Relaxed structures: amorphous SiO2/HfO2 with an oxide layer of 50% V and 50% Yb

Each slab has the added oxide between SiO2 below and HfO2 above. Learned potentials melted, quenched and relaxed it. DFT then relaxed only its middle, for up to 12 steps.

A slab (Hf24O112Si24V4Yb4), relaxed in r2SCAN:
168
Lattice="10.5 0 0 0 10.5 0 0 0 29" pbc="T T F"
O 6.931 1.698 5.022
O 7.755 9.486 5.246
O 6.355 4.455 5.251
O 8.863 3.273 5.371
O 6.727 7.056 5.521
O 9.401 7.14 5.609
Si 7.271 3.165 5.666
Si 6.895 0.259 5.823
O 5.298 10.439 5.825
O 0.881 2.665 5.859
O 4.234 6.1 5.936
Si 8.002 7.991 5.907
Si 5.842 5.8 6.066
O 1.516 6.285 6.074
O 3.029 1.208 6.443
Si 10.006 3.238 6.508
O 3.01 3.944 6.466
Si 10.464 6.344 6.615
Si 2.876 5.554 6.659
Si 2.219 2.569 6.777
Si 4.367 0.51 7.029
O 10.113 4.796 6.954
O 7.133 3.147 7.278
O 7.339 0.576 7.382
O 8.03 8.326 7.492
O 6.109 5.636 7.654
O 9.803 2.257 7.826
O 5.075 1.674 7.931
O 10.271 7.116 8.039
O 4.183 9.731 7.991
Si 6.678 1.872 8.149
O 2.779 5.827 8.259
O 1.797 2.549 8.357
Si 8.895 7.682 8.697
Si 0.33 2.273 9.078
Si 6.35 6.186 9.138
O 5.389 7.494 9.23
Si 4.33 8.766 9.301
O 7.916 6.623 9.42
O 2.846 8.081 9.496
O 7.16 2.258 9.638
Si 2.597 6.492 9.733
O 9.289 8.928 9.695
O 0.076 0.846 9.86
O 6.125 4.848 10.032
O 0.004 3.492 10.09
O 1.146 5.936 10.242
O 4.812 9.711 10.474
Si 10.115 9.978 10.578
Si 6.455 3.395 10.654
Si 0.741 4.583 11.042
O 3.573 6.088 10.956
O 5.248 2.552 11.216
O 0.928 9.239 11.244
O 2.003 3.796 11.643
Yb 5.322 0.574 11.859
O 7.577 3.671 11.858
O 9.462 10.136 12.133
O 10.292 5.062 12.262
O 5.671 6.621 12.296
Si 4.154 6.03 12.48
O 3.306 1.803 12.677
O 8.31 6.673 12.711
O 4.263 4.428 12.84
Si 2.978 3.438 12.877
O 7.002 8.864 12.981
V 0.475 9.257 12.968
Si 6.859 7.263 13.149
O 7.023 1.143 13.181
Si 9.762 6.22 13.224
O 0.308 7.528 13.235
V 7.774 2.758 13.344
O 4.452 10.15 13.542
O 1.796 10.222 13.523
O 3.322 6.756 13.645
Si 3.191 0.571 13.747
O 9.348 2.331 13.704
Hf 8.059 10.126 14.101
O 2.267 3.61 14.301
O 10.018 9.739 14.507
O 9.674 5.72 14.746
O 6.585 6.774 14.705
O 7.404 3.437 14.851
O 3.19 1.191 15.212
O 7.306 8.99 15.624
O 0.471 1.961 15.711
Yb 2.779 7.034 15.675
O 8.189 0.823 15.806
Hf 9.113 2.614 15.935
O 4.662 8.228 16.086
O 2.083 9.124 16.073
Hf 2.433 2.908 16.166
Si 9.965 5.84 16.349
V 6.182 7.499 16.267
Hf 0.675 10.459 16.28
O 1.093 5.739 16.503
O 3.431 5.002 16.554
Yb 4.007 10.385 16.782
O 4.323 2.726 16.912
O 9.337 4.418 16.927
O 9.375 7.084 17.134
O 2.096 1.011 17.331
O 5.895 5.994 17.267
Hf 7.699 10.015 17.41
O 5.979 0.553 17.607
V 4.966 4.261 17.578
O 9.806 10.004 17.653
O 9.308 2.136 17.914
O 6.7 8.233 17.851
O 2.715 7.288 17.997
O 2.06 3.36 18.134
O 6.358 3.392 18.147
Hf 2.17 5.35 18.332
O 3.622 10.277 18.849
Hf 9.264 3.918 19.033
O 4.209 4.869 18.997
O 0.304 5.232 19.133
O 7.844 0.18 19.321
Hf 2.447 1.553 19.307
Hf 6.253 1.65 19.332
O 7.965 5.417 19.258
Yb 9.592 7.049 19.301
Hf 6.294 6.752 19.393
Hf 9.822 0.797 19.498
Hf 2.674 8.637 19.459
O 1.144 10.452 19.59
O 4.362 2.196 19.869
O 0.534 2.45 19.906
O 4.506 7.781 19.929
O 7.967 2.622 19.998
O 0.899 7.877 19.967
O 7.763 7.884 19.991
O 6.114 1.237 21.55
O 9.609 1.231 21.547
O 2.606 6.485 21.548
O 6.112 6.488 21.545
O 9.615 6.481 21.546
O 2.611 1.237 21.55
O 2.612 3.762 21.739
O 6.111 3.763 21.736
O 9.611 3.757 21.742
O 2.611 9.012 21.74
O 6.111 9.014 21.737
O 9.613 9.008 21.739
Hf 0.862 2.643 22.031
Hf 4.361 2.646 22.031
Hf 7.86 2.644 22.032
Hf 0.861 7.892 22.032
Hf 4.36 7.897 22.029
Hf 7.86 7.895 22.027
Hf 2.611 5.229 23.13
Hf 6.111 5.23 23.127
Hf 9.611 5.229 23.131
Hf 2.612 10.479 23.132
Hf 6.112 10.48 23.131
Hf 9.611 10.477 23.131
O 0.859 1.269 23.502
O 4.362 1.271 23.502
O 7.862 1.271 23.506
O 0.858 6.519 23.507
O 4.359 6.521 23.498
O 7.861 6.522 23.498
O 0.863 4.078 23.557
O 4.362 4.08 23.557
O 7.858 4.081 23.557
O 0.862 9.328 23.558
O 4.362 9.329 23.558
O 7.86 9.329 23.554

A slab (Hf24O112Si24V4Yb4), relaxed in r2SCAN:
168
Lattice="10.5 0 0 0 10.5 0 0 0 30" pbc="T T F"
O 0.493 5.216 5.442
O 2.573 7.153 5.63
O 10.473 7.84 5.885
O 10.097 2.412 6.045
Si 1.056 6.641 6.067
O 5.292 7.533 6.149
O 3.752 9.564 6.182
O 7.954 8.522 6.295
Si 0.107 3.94 6.434
O 7.368 5.939 6.51
Si 3.743 7.962 6.482
O 5.491 1.182 6.648
Si 6.806 7.455 6.765
Si 9.496 8.738 6.837
O 10.063 10.273 6.772
O 2.925 1.389 6.921
Si 4.159 0.345 7.074
O 1.523 3.655 7.138
O 8.011 1.134 7.182
Si 9.605 1.288 7.154
O 6.892 3.44 7.302
O 9.396 4.462 7.372
Si 7.82 4.749 7.535
Si 6.64 1.864 7.579
O 1.114 6.364 7.66
Si 2.595 2.684 7.811
O 3.295 7.754 8.046
O 3.906 3.559 8.131
O 6.683 7.696 8.377
O 9.544 8.254 8.398
O 10.08 1.79 8.648
O 5.128 5.672 8.599
O 4.412 10.347 8.61
Si 2.109 6.927 8.791
O 6.284 1.548 9.145
O 7.615 5.301 9.054
O 2.072 2.208 9.248
Si 4.027 4.717 9.252
Si 6.416 6.373 9.262
O 2.709 5.626 9.552
O 1.324 7.979 9.734
Si 10.196 7.976 9.822
Si 5.15 0.643 9.884
Si 0.587 1.975 9.856
O 9.806 6.513 10.396
O 0.229 3.317 10.64
O 4.573 4.123 10.633
O 4.16 1.55 10.785
O 9.559 9.085 10.787
O 0.361 0.771 10.912
O 6.351 6.684 10.868
O 5.892 10.195 11
Si 4.062 2.949 11.641
Si 9.793 10.372 11.727
O 8.262 0.396 12.025
O 2.522 3.324 12.005
Si 9.982 6.263 11.988
Si 0.922 3.542 12.091
Si 6.993 6.914 12.34
Si 6.867 10.081 12.287
O 0.409 5.037 12.393
O 8.448 6.216 12.573
O 0.357 7.498 12.553
O 7.136 8.513 12.589
O 5.001 2.909 12.927
O 0.335 2.55 13.192
O 10.437 9.973 13.155
O 6.004 6.344 13.552
O 6.219 0.142 13.742
Si 0.419 8.559 13.755
O 1.796 8.593 14.535
Yb 5.824 2.369 14.693
O 9.782 7.926 14.812
O 7.692 3.615 14.876
Yb 10.072 2.936 14.983
O 0.014 5.111 14.951
V 5.185 6.768 15.082
O 4.88 8.465 15.1
O 3.643 6.275 15.316
O 3.743 1.892 15.441
V 6.293 9.879 15.487
O 9.692 0.998 15.725
V 10.107 6.493 15.753
O 7.428 8.818 15.833
O 7.122 0.975 16.071
Yb 2.768 8.398 16.284
V 2.625 1.593 16.638
O 1.245 2.695 16.571
Hf 7.382 4.491 16.582
O 6.023 6.218 16.596
O 2.216 10.442 16.641
Si 8.573 1.287 16.797
O 5.758 3.325 16.758
O 8.843 6.024 16.804
O 0.967 6.912 16.789
O 5.135 10.12 16.819
O 8.75 2.935 17.213
O 8.832 0.523 18.237
O 3.569 1.841 18.201
O 4.147 8.091 18.38
Yb 0.202 3.24 18.623
O 1.624 4.902 18.641
O 1.542 8.495 18.625
Hf 5.28 3.067 18.732
O 6.862 4.717 18.675
O 4.299 4.861 18.651
O 6.676 8.284 18.723
Hf 5.389 9.873 18.747
O 6.292 1.24 18.783
Hf 5.466 6.504 18.835
Hf 0.453 6.589 18.76
O 1.015 1.211 18.852
O 9.529 8.06 19.091
Hf 0.054 9.946 19.118
O 9.592 5.232 19.29
O 9.045 2.804 20.011
O 3.813 10.163 19.968
Hf 7.831 1.236 20.114
Hf 2.594 1.403 20.104
Hf 2.874 8.315 20.139
Hf 2.893 4.791 20.175
O 3.884 2.991 20.317
Hf 8.054 4.563 20.292
Hf 7.944 8.387 20.26
O 4.007 6.603 20.354
O 9.083 10.124 20.505
O 6.605 3.028 20.584
O 1.417 3.116 20.573
O 6.96 6.503 20.553
O 1.453 6.658 20.552
O 6.595 9.968 20.582
O 1.4 9.99 20.651
O 4.922 1.295 22.21
O 10.173 1.292 22.206
O 4.923 4.799 22.212
O 10.174 4.794 22.202
O 4.922 8.295 22.213
O 10.171 8.293 22.203
O 2.202 1.292 22.41
O 7.452 1.291 22.396
O 2.204 4.79 22.406
O 7.453 4.792 22.398
O 2.203 8.293 22.408
O 7.449 8.29 22.404
Hf 1.09 3.041 22.692
Hf 6.337 3.041 22.688
Hf 1.09 6.542 22.688
Hf 6.335 6.539 22.695
Hf 1.089 10.041 22.691
Hf 6.337 10.042 22.69
Hf 3.677 1.292 23.798
Hf 8.923 1.289 23.788
Hf 3.675 4.791 23.799
Hf 8.925 4.789 23.787
Hf 3.675 8.292 23.8
Hf 8.926 8.288 23.789
O 2.53 3.042 24.223
O 4.973 3.045 24.164
O 7.779 3.039 24.211
O 10.221 3.044 24.162
O 2.529 6.542 24.219
O 4.972 6.542 24.174
O 7.78 6.537 24.217
O 10.221 6.539 24.159
O 2.531 10.042 24.223
O 4.974 10.044 24.169
O 7.781 10.043 24.212
O 10.222 10.038 24.162

A slab (Hf24O112Si24V4Yb4), relaxed in r2SCAN:
168
Lattice="10.5 0 0 0 10.5 0 0 0 30" pbc="T T F"
O 1.396 0.926 5.492
O 4.021 1.155 5.533
O 2.792 8.955 5.538
O 6.609 2.054 5.687
O 0.823 3.657 5.797
O 9.337 1.757 5.939
Si 2.76 0.124 5.952
O 4.261 6.503 5.989
O 4.731 3.863 6.062
Si 0.438 2.083 6.182
Si 5.057 2.26 6.22
O 1.676 6.366 6.386
Si 2.963 7.455 6.369
O 9.622 5.495 6.598
Si 7.914 2.068 6.692
Si 0.707 5.04 6.735
Si 5.08 5.308 6.787
O 6.716 5.609 6.799
O 8.079 3.522 7.396
Si 8.201 5.135 7.368
O 2.84 0.066 7.571
O 0.707 1.94 7.764
O 5.08 1.998 7.832
O 3.342 8.028 7.846
O 7.493 1.018 7.883
O 5.368 9.921 8.146
O 1.086 4.467 8.248
O 4.499 5.243 8.316
Si 3.788 9.513 8.339
Si 6.01 0.874 8.562
O 8.447 5.785 8.825
Si 0.792 3.009 8.966
O 9.759 2.546 9.621
Si 4.253 5.588 9.88
O 3.766 9.324 9.929
O 6.3 1.683 9.992
O 1.781 2.575 10.148
O 2.709 5.99 10.197
O 0.105 6.441 10.17
Si 8.973 6.302 10.291
O 8.639 10.442 10.274
O 5.047 6.944 10.416
Si 8.878 1.523 10.491
O 4.747 4.183 10.501
O 8.464 7.84 10.523
Si 4.836 8.503 10.873
O 6.28 9.24 10.851
O 4.062 1.711 11.038
Si 5.33 2.713 10.979
Si 1.449 6.559 11.049
Si 7.892 9.203 11.12
Si 2.495 1.789 11.424
O 8.512 5.33 11.462
O 2.049 0.205 11.58
O 1.609 8.096 11.595
O 8.579 1.977 11.924
O 6.147 3.074 12.268
O 1.342 5.601 12.339
O 4.035 8.759 12.269
Si 2.473 9.292 12.277
O 8.132 9.374 12.719
O 2.296 2.566 12.79
Yb 8.027 3.778 12.796
O 10.132 3.505 13.392
V 0.53 4.85 13.713
O 2.25 9.524 13.898
O 6.669 0.602 14.144
Si 7.303 9.587 14.108
O 6.181 8.462 14.349
O 10.06 5.904 14.567
Yb 2.804 2.683 14.773
O 7.559 3.112 14.842
O 4.871 2.455 14.864
O 1.693 4.518 15.022
V 6.439 1.972 15.267
O 1.247 7.731 15.433
O 8.313 9.621 15.445
V 1.878 9.236 15.605
O 1.954 1.006 15.679
Yb 5.219 7.599 15.939
O 4.444 5.63 16.061
O 7.144 6.236 16.241
Yb 0.862 5.877 16.465
O 3.247 8.805 16.633
O 0.524 9.899 16.737
O 6.865 0.938 16.76
Si 0.953 1.002 16.94
O 3.253 3.405 16.923
Si 4.618 4.315 16.932
Si 7.604 10.009 16.851
O 6.008 3.469 16.971
O 9.605 4.737 17.003
O 9.636 7.3 17.015
O 10.27 2.071 17.086
O 6.49 8.835 17.149
V 8.407 6.049 17.263
O 1.802 1.311 18.342
O 8.464 9.909 18.31
O 1.378 6.939 18.4
Hf 9.728 3.299 18.589
O 4.573 4.566 18.634
O 4.711 7.175 18.598
O 1.17 4.212 18.703
O 7.929 4.738 18.67
O 4.659 2.016 18.847
O 8.099 2.159 18.782
O 8.008 7.251 18.764
Hf 10.04 8.354 18.763
O 4.636 9.663 18.914
Hf 2.903 3.025 18.966
Hf 6.366 3.095 19.009
Hf 2.99 8.378 18.985
O 1.22 9.377 19.014
Hf 6.261 8.383 19.135
O 10.127 1.693 20.056
Hf 1.195 5.695 20.139
Hf 1.222 0.464 20.25
Hf 8.284 0.629 20.177
Hf 4.638 5.81 20.243
O 10.009 6.93 20.204
Hf 4.646 0.605 20.284
Hf 8.159 5.867 20.327
O 2.91 6.923 20.419
O 6.46 1.606 20.491
O 2.845 1.687 20.556
O 2.941 4.389 20.627
O 9.825 4.441 20.568
O 6.34 6.909 20.579
O 6.618 9.645 20.636
O 9.788 9.659 20.612
O 6.357 4.376 20.654
O 2.964 9.626 20.719
O 1.169 0.293 22.321
O 4.679 0.293 22.323
O 8.168 0.294 22.324
O 1.173 5.544 22.321
O 4.677 5.542 22.322
O 8.171 5.544 22.322
O 1.173 3.013 22.51
O 4.675 3.012 22.512
O 8.177 3.014 22.514
O 1.169 8.265 22.525
O 4.672 8.264 22.522
O 8.167 8.263 22.523
Hf 2.925 4.127 22.799
Hf 6.425 4.13 22.799
Hf 9.924 4.128 22.801
Hf 2.921 9.375 22.806
Hf 6.42 9.38 22.811
Hf 9.917 9.377 22.808
Hf 1.171 1.541 23.904
Hf 4.673 1.541 23.906
Hf 8.173 1.542 23.908
Hf 1.169 6.787 23.911
Hf 4.671 6.788 23.911
Hf 8.167 6.788 23.912
O 2.921 0.241 24.278
O 6.421 0.245 24.287
O 9.918 0.242 24.28
O 2.922 2.683 24.324
O 6.423 2.688 24.326
O 9.925 2.686 24.33
O 2.921 5.488 24.277
O 6.422 5.49 24.281
O 9.921 5.49 24.279
O 2.921 7.931 24.333
O 6.418 7.935 24.34
O 9.917 7.932 24.335

A slab (Hf24O112Si24V4Yb4), relaxed in r2SCAN:
168
Lattice="10.5 0 0 0 10.5 0 0 0 30" pbc="T T F"
O 1.267 0.123 5.459
O 2.345 2.781 5.631
O 0.49 7.967 5.564
O 6.557 0.323 5.654
O 9.202 10.196 5.7
O 3.813 0.568 5.771
O 9.549 5.747 5.952
Si 0.176 9.542 6.032
Si 2.338 1.19 6.089
O 1.743 5.409 6.117
O 5.148 8.707 6.06
O 7.135 4.186 6.277
O 4.388 4.452 6.345
Si 0.481 6.482 6.35
Si 5.132 10.328 6.317
O 7.004 6.656 6.373
Si 2.765 4.144 6.487
Si 7.849 10.387 6.585
Si 8.097 5.47 6.653
Si 6.256 7.944 6.992
Si 5.749 4.013 7.168
O 7.51 8.94 7.256
O 0.181 9.492 7.646
O 1.971 1.234 7.673
O 5.652 2.505 7.722
O 7.8 0.941 7.846
O 5.297 0.058 7.942
O 0.517 6.892 7.924
O 2.685 3.723 8.057
O 8.501 5.274 8.228
O 5.387 7.601 8.322
Si 6.307 1.23 8.494
O 5.978 4.854 8.559
Si 0.326 8.301 8.714
Si 2.272 2.344 8.802
Si 7.318 5.25 9.406
O 1.728 8.405 9.551
O 9.541 8.339 9.699
O 3.448 1.77 9.785
O 0.994 2.582 9.765
Si 5.775 7.785 9.872
O 6.399 1.549 10.036
O 6.559 6.426 10.263
O 6.936 8.859 10.279
O 4.346 8.003 10.55
O 8.137 4.693 10.721
Si 2.806 8.492 10.744
Si 8.454 8.592 10.889
O 2.913 10.02 11.158
Si 3.284 1.067 11.258
Si 0.79 2.588 11.397
Si 6.041 1.988 11.547
O 5.634 3.578 11.65
O 9.902 1.796 11.693
O 8.791 9.909 11.735
O 8.504 7.232 11.815
O 4.713 1.187 12.019
O 2.058 1.745 12.034
O 2.309 7.569 11.98
O 0.901 4.015 12.077
Si 8.197 5.64 12.066
O 7.344 1.616 12.39
Si 8.819 0.874 12.476
O 4.122 5.694 12.539
Si 5.359 4.683 12.802
O 6.763 5.536 12.974
O 9.178 5.089 13.212
Si 3.126 6.833 13.153
O 4.116 7.953 13.905
O 9.108 0.732 14.023
Yb 0.673 4.516 14.066
O 5.019 3.924 14.181
O 2.084 6.309 14.246
Yb 8.13 5.634 15.081
O 0.661 2.675 15.295
O 10.18 5.992 15.397
O 6.407 7.357 15.44
V 4.961 8.26 15.39
O 6.158 2.169 15.704
Si 5.11 3.472 15.729
Yb 9.291 1.797 15.773
O 5.272 9.934 15.786
O 8.37 3.782 15.991
O 1.7 8.676 16.098
O 1.931 4.753 16.195
O 3.778 2.841 16.337
Hf 1.274 6.58 16.285
O 5.803 4.709 16.515
V 6.084 0.756 16.711
O 4.196 7.536 16.721
Hf 1.859 2.939 16.878
O 10.341 0.171 16.965
O 7.704 0.464 17.019
O 8.086 6.207 17.153
V 0.616 9.215 17.288
O 10.18 7.764 17.39
Hf 6.058 6.483 17.468
O 9.634 2.564 17.866
Hf 8.418 4.126 18.025
O 5.422 1.134 18.208
O 2.351 1.183 18.227
O 1.837 6.447 18.348
O 6.741 8.185 18.487
O 1.332 3.633 18.686
O 4.258 9.431 18.748
O 4.551 6.081 18.801
O 1.602 9.121 18.803
Yb 8.803 0.952 19.021
Hf 8.688 7.272 19.029
O 9.691 5.308 19.131
O 7.083 5.551 19.126
Hf 3.32 7.658 19.134
O 7.404 2.775 19.195
O 9.242 9.318 19.285
V 3.537 0.448 19.355
O 3.776 2.229 19.835
Hf 0.987 5.7 20.044
Hf 1.649 2.327 20.115
O 0.056 0.925 20.204
Hf 5.833 2.155 20.331
Hf 6.169 9.176 20.271
O 10.266 7.377 20.389
Hf 0.426 9.348 20.427
Hf 5.719 5.887 20.486
O 2.365 0.244 20.72
O 4.927 0.295 20.654
O 7.403 0.463 20.691
O 4.802 7.751 20.659
O 5.423 4.005 20.799
O 2.256 7.332 20.764
O 7.473 7.518 20.811
O 2.062 4.134 20.916
O 1.107 2.241 22.426
O 6.353 2.246 22.431
O 1.098 5.745 22.43
O 6.35 5.74 22.416
O 1.1 9.235 22.431
O 6.353 9.236 22.424
O 3.631 2.239 22.625
O 8.879 2.243 22.619
O 3.624 5.74 22.618
O 8.877 5.743 22.628
O 3.628 9.238 22.619
O 8.879 9.244 22.632
Hf 2.515 0.489 22.911
Hf 7.766 0.493 22.915
Hf 2.514 3.99 22.909
Hf 7.763 3.993 22.91
Hf 2.51 7.49 22.913
Hf 7.765 7.492 22.91
Hf 5.099 2.24 24.014
Hf 10.35 2.242 24.008
Hf 5.101 5.739 24.001
Hf 10.348 5.742 24.017
Hf 5.099 9.237 24.007
Hf 10.351 9.241 24.018
O 1.144 0.492 24.381
O 3.953 0.488 24.438
O 6.392 0.489 24.382
O 9.204 0.498 24.443
O 1.143 3.993 24.381
O 3.952 3.991 24.435
O 6.393 3.997 24.382
O 9.201 3.99 24.438
O 1.142 7.492 24.391
O 3.952 7.49 24.434
O 6.392 7.486 24.377
O 9.201 7.493 24.444

A slab (Hf24O112Si24V4Yb4), relaxed in r2SCAN:
168
Lattice="10.5 0 0 0 10.5 0 0 0 30" pbc="T T F"
O 7.506 3.908 5.321
O 5.923 6.235 5.51
O 10.264 2.8 5.598
Si 8.931 3.667 6.107
Si 6.281 4.722 6.082
O 3.517 6.931 6.139
O 1.143 0.468 6.228
O 2.437 2.69 6.234
O 4.933 3.802 6.154
O 5.306 8.948 6.152
O 4.754 1.205 6.446
O 9.44 5.187 6.417
Si 5.055 7.336 6.376
Si 0.943 2.064 6.513
O 1.452 8.335 6.634
Si 3.985 2.627 6.783
O 1.377 5.684 6.959
Si 2.263 7.018 7.142
Si 4.836 10.209 7.111
Si 1.723 9.815 7.213
O 8.547 2.899 7.489
O 3.308 9.922 7.538
O 6.855 5.044 7.571
Si 10.419 5.594 7.638
O 5.298 7.05 7.963
O 0.447 2.175 8.083
O 3.798 2.827 8.387
O 10.167 6.987 8.414
O 5.816 10.239 8.416
Si 6.586 6.3 8.555
O 7.691 7.498 8.62
O 1.031 9.946 8.635
Si 9.658 3 8.668
O 2.628 7.058 8.723
O 10.247 4.505 8.82
Si 9.075 7.569 9.467
Si 5.332 0.138 9.937
O 9.104 2.394 10.045
Si 4.095 2.767 9.97
O 9.579 9.024 10.004
O 5.358 1.76 10.055
O 6.613 5.679 10.059
Si 0.647 9.443 10.101
Si 2.521 7.043 10.307
O 3.781 10.205 10.286
O 4.408 4.19 10.661
O 1.468 8.173 10.709
O 2.867 2.096 10.804
O 8.948 6.621 10.76
O 4.074 6.981 10.897
O 2.179 5.584 11.023
O 1.138 0.142 11.071
O 6.324 10.099 11.112
Si 2.708 0.535 11.23
Si 7.688 5.753 11.304
Si 8.534 2.715 11.525
Si 3.779 5.449 11.453
O 8.269 4.279 11.668
O 7.159 1.94 11.895
Si 6.708 0.472 12.436
O 9.585 2.118 12.642
O 7.065 6.385 12.611
O 3.144 0.222 12.758
O 4.121 5.401 13.036
O 8.065 10.457 13.254
O 5.646 0.45 13.639
Si 8.956 1.223 13.834
O 4.139 2.715 13.761
V 3.642 1.132 14.202
O 5.112 8.365 14.428
Yb 6.512 6.575 14.534
O 7.926 2.12 14.744
Hf 4.145 4.441 14.683
O 10.04 0.481 14.794
O 2.12 1.5 14.816
O 6.179 4.277 15.015
O 9.8 3.866 15.063
V 8.02 3.803 15.5
O 2.224 4.476 15.505
Yb 6.229 9.905 15.465
Si 4.117 7.934 15.609
O 8.12 5.632 15.741
O 2.545 8.058 15.654
O 7.441 8.095 15.687
O 4.281 0.68 15.82
O 4.397 6.276 15.79
O 10.065 8.276 15.864
Si 0.606 4.165 16.052
V 9.934 9.921 16.183
O 0.301 5.664 16.669
Yb 2.277 1.42 16.944
Yb 2.249 6.378 16.898
Hf 8.719 7.099 16.944
O 4.788 8.746 16.906
O 0.795 2.905 17.015
O 8.067 3.373 17.113
O 8.454 10.12 17.052
O 0.794 10.271 17.192
O 7.171 7.728 18.377
O 3.3 2.518 18.557
O 3.11 5.346 18.637
O 9.041 5.709 18.58
O 2.54 7.944 18.609
O 9.816 8.194 18.614
O 2.757 0.017 18.748
O 6.187 5.229 18.84
Hf 4.373 9.226 18.806
O 6.165 10.289 18.812
Hf 7.886 4.112 19.027
O 6.303 2.752 19.102
Hf 8.075 9.41 19.146
Hf 1.015 9.328 19.169
O 9.816 0.236 19.29
Hf 4.542 3.972 19.294
O 8.793 2.624 20.125
O 4.708 7.762 20.075
O 0.916 2.419 20.246
Hf 2.675 6.518 20.243
Hf 6.468 6.744 20.178
Hf 6.082 1.215 20.335
Hf 2.821 1.45 20.296
Hf 9.808 6.665 20.279
V 10.021 1.504 20.496
O 0.968 7.864 20.537
O 8.12 7.927 20.637
O 4.414 0.022 20.684
O 0.979 5.402 20.695
O 1.189 0.034 20.824
O 7.798 0.144 20.788
O 4.438 2.583 20.797
O 4.408 5.308 20.811
O 7.987 5.267 20.782
O 2.749 1.237 22.409
O 6.249 1.241 22.409
O 9.75 1.236 22.41
O 2.748 6.484 22.393
O 6.245 6.488 22.392
O 9.752 6.485 22.396
O 2.749 3.955 22.593
O 6.25 3.959 22.596
O 9.753 3.955 22.591
O 2.748 9.21 22.6
O 6.25 9.213 22.603
O 9.748 9.209 22.6
Hf 1.001 5.072 22.875
Hf 4.499 5.071 22.874
Hf 8.002 5.071 22.872
Hf 0.999 10.324 22.892
Hf 4.499 10.323 22.891
Hf 8 10.325 22.893
Hf 2.749 2.487 23.991
Hf 6.251 2.489 23.991
Hf 9.751 2.489 23.99
Hf 2.748 7.73 23.982
Hf 6.248 7.731 23.982
Hf 9.748 7.733 23.983
O 4.497 6.434 24.35
O 7.997 6.437 24.346
O 1.002 1.19 24.367
O 4.5 1.189 24.366
O 8 1.192 24.368
O 0.999 3.634 24.409
O 4.498 3.632 24.407
O 8.002 3.634 24.406
O 1.002 6.435 24.352
O 0.997 8.877 24.413
O 4.497 8.875 24.411
O 7.999 8.877 24.415
